Relaxed structures from a DFT study of the aqueous equilibrium [MoO2(O2)2]²⁻ + H2O2 ⇌ [MoO(O2)3]²⁻ + H2O; ligand, in any protonation state: peroxide

They can include metastable forms and fragments. Learned potentials proposed many of the starting structures.

A dissolved species (1 Mo and 7 O atoms, charge -2, singlet), relaxed in B3LYP-D4 in a continuum of water:
8
pbc="F F F"
Mo 0.196 -0.044 0.081
O 0.939 0.757 -1.525
O 0.634 1.813 -0.564
O -0.573 -1.887 0.346
O 0.133 -1.709 -0.919
O -1.109 0.703 1.377
O -1.734 0.573 0.034
O 1.514 -0.207 1.17

A dissolved species (2 H, 1 Mo and 8 O atoms, charge -2, singlet), relaxed in B3LYP-D4 in a continuum of water:
11
pbc="F F F"
Mo 0.377 -0.088 -0.416
O 1.73 0.862 -1.495
O 0.69 0.313 -2.324
O 1.2 0.753 2.289
O 1.695 0.799 0.931
O -2.377 -1.135 -0.556
O -1.297 -0.776 -1.449
O -0.85 0.607 0.667
O 0.837 -1.678 0.058
H 0.227 0.821 2.126
H -2.234 -0.478 0.169

A dissolved species (2 H, 1 Mo and 8 O atoms, charge -2, singlet), relaxed in B3LYP-D4 in a continuum of water:
11
pbc="F F F"
Mo -0.301 0.564 -0.465
O -2.038 1.051 0.279
O -2.043 -0.33 -0.18
O 0.745 -2.256 -0.281
O 0.468 -1.183 -1.211
O 0.438 2.176 0.351
O 1.517 1.316 -0.119
O -0.444 1.048 -2.098
O 0.133 -0.471 1.371
H 0.566 -1.765 0.589
H 0.958 -0.15 1.764

A dissolved species (4 H, 1 Mo and 9 O atoms, charge -2, singlet), relaxed in B3LYP-D4 in a continuum of water:
14
pbc="F F F"
Mo 0.059 0.746 -0.524
O -0.319 1.18 1.484
O -1.246 0.299 2.172
O -1.055 -1.06 0.027
O -0.252 -2.24 0.283
O -1.804 1.338 -0.685
O -1.268 0.987 -1.968
O 0.884 2.241 -0.549
O 1.526 -0.335 0.369
O 0.895 -0.229 -2.038
H -1.354 -0.425 1.481
H 0.642 -1.82 0.393
H 1.547 -0.079 1.306
H 1.743 -0.603 -1.749

A dissolved species (2 H, 1 Mo and 8 O atoms, charge -2, singlet), relaxed in B3LYP-D4 in a continuum of water:
11
pbc="F F F"
Mo -0.149 -0.533 -0.035
O -1.809 -1.52 -0.202
O -2.093 -0.103 -0.379
O 0.877 2.134 -1.109
O 0.385 1.486 0.093
O 0.681 -2.22 0.441
O 1.668 -1.162 0.6
O 0.339 -0.357 -1.681
O -0.488 -0.007 1.865
H 0.851 1.395 -1.759
H -0.263 0.886 2.164

A dissolved species with 12 outer waters (24 H, 1 Mo and 19 O atoms, charge -2, singlet), relaxed in B3LYP-D4 in a continuum of water:
44
pbc="F F F"
Mo 0.804 0.619 0.279
O 1.594 1.32 -1.361
O 0.632 2.269 -0.821
O 0.708 -1.316 0.9
O 1.616 -1.071 -0.208
O -0.967 1.02 1.086
O -1.203 0.317 -0.193
O 1.765 1.203 1.55
O 2.398 -2.941 -3.146
H 2.525 -3.468 -3.948
H 1.429 -2.739 -3.13
O -0.114 0.411 -3.468
H 0.577 0.688 -2.831
H -0.914 0.891 -3.162
O -0.93 -3.097 -0.448
H -1.825 -2.756 -0.248
H -0.35 -2.503 0.081
O 2.145 4.326 0.166
H 1.56 3.604 -0.171
H 1.78 4.553 1.034
O -2.257 1.764 -2.18
H -3.144 1.413 -2.35
H -1.919 1.249 -1.398
O -2.428 -2.158 3.07
H -2.672 -1.908 2.146
H -2.1 -3.067 3.001
O -3.031 -1.486 0.479
H -3.911 -1.182 0.212
H -2.391 -0.773 0.202
O 1.948 -1.612 3.304
H 2.028 -2.561 3.484
H 1.579 -1.556 2.389
O -0.481 -0.612 4.383
H 0.38 -0.956 4.062
H -1.152 -1.134 3.889
O -2.13 3.445 0.314
H -2.298 3.186 -0.609
H -1.69 2.647 0.685
O -0.277 -2.332 -3.045
H -0.548 -2.543 -2.12
H -0.289 -1.35 -3.126
O 4.569 3.022 0.534
H 3.724 3.516 0.408
H 5.261 3.659 0.304

A dissolved species with 12 outer waters (24 H, 1 Mo and 19 O atoms, charge -2, singlet), relaxed in B3LYP-D4 in a continuum of water:
44
pbc="F F F"
Mo -1.082 0.494 -0.64
O -0.132 2.106 -1.163
O -0.591 2.242 0.212
O -1.892 -0.916 -1.81
O -0.964 -0.029 -2.496
O -2.566 0.263 0.649
O -2.992 1.161 -0.445
O 0.054 -0.503 0.197
O 2.58 2.75 -1.504
H 3.045 2.325 -0.741
H 1.645 2.478 -1.395
O 2.832 -3.115 1.63
H 2.903 -2.87 2.565
H 1.867 -3.245 1.47
O 0.172 -3.23 0.866
H -0.495 -3.471 1.527
H 0.055 -2.266 0.725
O -2.947 -5.221 -1.967
H -2.178 -4.601 -1.899
H -2.567 -6.047 -2.3
O 0.814 -0.353 2.941
H 0.509 -0.481 2.021
H 1.621 -0.887 3.001
O 2.591 5.439 -0.924
H 3.422 5.784 -1.281
H 2.606 4.474 -1.144
O -5.143 -0.011 -1.657
H -5.893 0.521 -1.352
H -4.355 0.404 -1.228
O 3.68 1.546 0.716
H 3.462 0.615 0.47
H 2.921 1.828 1.282
O 1.417 2.273 2.143
H 0.746 2.31 1.423
H 1.245 1.404 2.567
O 2.867 -0.954 -0.136
H 1.908 -0.769 -0.149
H 2.952 -1.689 0.514
O -3.632 3.559 0.702
H -4.597 3.53 0.771
H -3.387 2.696 0.289
O -0.841 -3.465 -1.772
H -1.201 -2.548 -1.807
H -0.46 -3.529 -0.871
